Relaxed structures: In0.4375Ga0.5625As0.1875P0.8125/In0.125Al0.875P on GaAs(001)

Each layer is strained to the substrate's lattice, and an alloy is one quasirandom cell.

A superlattice of the two layers (Al20As4Ga13In15P44), relaxed in r2SCAN:
96
Lattice="7.9917 0 0 0 7.9917 0 0 0 33.1744" pbc="T T T"
Ga 4.041 7.951 0.721
In 7.948 7.958 0.739
In 3.996 4.027 0.836
In 7.989 4.038 0.792
P 5.883 0.002 2.217
As 2.106 7.885 2.177
P 1.985 4.101 2.329
P 6.002 3.981 2.357
Ga 5.953 1.956 3.632
Ga 5.961 6.022 3.581
In 2.024 1.99 3.693
Ga 2.029 5.995 3.681
P 7.963 6.092 4.882
P 7.865 1.891 5.021
P 4.028 5.991 4.987
P 4.111 2.003 5.126
Ga 7.92 7.935 6.341
Ga 4.068 4.049 6.379
In 7.929 4.041 6.375
Ga 4.061 7.943 6.357
As 1.992 7.906 7.686
P 5.993 7.885 7.721
As 2.107 4.083 7.819
P 5.886 4.102 7.845
In 5.957 1.961 9.19
Ga 5.963 6.033 9.18
In 2.033 1.949 9.288
Ga 2.031 6.045 9.259
P 7.959 6.002 10.48
P 4.036 6.119 10.594
P 7.959 2.011 10.695
P 4.031 1.877 10.808
In 4.028 4.056 12.083
In 7.945 4.07 12.127
Ga 4.07 7.935 12.138
In 7.908 7.938 12.108
As 2.08 7.878 13.531
P 2.012 4.107 13.564
P 5.96 4.013 13.692
P 5.899 7.967 13.658
In 2.025 2.035 14.983
Ga 5.944 2.001 14.984
Ga 2.027 5.947 14.989
Ga 5.949 5.985 15.006
P 0.008 5.905 16.244
P 7.883 2.086 16.34
P 3.972 5.983 16.371
P 4.085 1.999 16.466
Al 3.999 4.022 17.728
Al 7.981 4.027 17.685
In 0.007 7.958 17.708
Al 3.99 7.959 17.721
P 1.986 3.996 19.047
P 6 4.12 19.006
P 2.093 0.001 19.145
P 5.897 7.874 19.088
Al 2.01 2.016 20.423
In 5.983 2.019 20.421
Al 2.01 5.977 20.422
Al 5.981 5.979 20.461
P 0.099 1.998 21.824
P 3.897 2.007 21.845
P 0.01 5.994 21.754
P 3.986 5.981 21.776
Al 0.02 4.008 23.098
Al 3.981 4.007 23.103
Al 0.019 7.979 23.103
Al 3.979 7.978 23.109
P 5.998 0.001 24.414
P 2.009 4.005 24.414
P 5.987 3.995 24.386
P 1.996 7.984 24.442
Al 2.012 2.015 25.728
Al 5.985 2.015 25.725
Al 2.011 5.979 25.724
Al 5.984 5.977 25.72
P 0.005 2.102 27.006
P 0.013 5.891 26.985
P 3.986 5.994 27.05
P 3.996 1.999 27.071
Al 0.028 4.009 28.416
Al 3.982 4.009 28.382
In 0.028 7.982 28.399
Al 3.981 7.98 28.384
P 5.981 4.088 29.663
P 5.893 7.905 29.742
P 2.112 0.003 29.84
P 2.029 3.994 29.779
Al 2.044 2.001 31.14
In 5.959 2.02 31.125
Al 2.04 5.991 31.127
Al 5.965 5.98 31.083
P 7.976 5.981 32.341
P 0.102 2.016 32.466
P 4.027 6.045 32.469
P 3.906 1.933 32.595
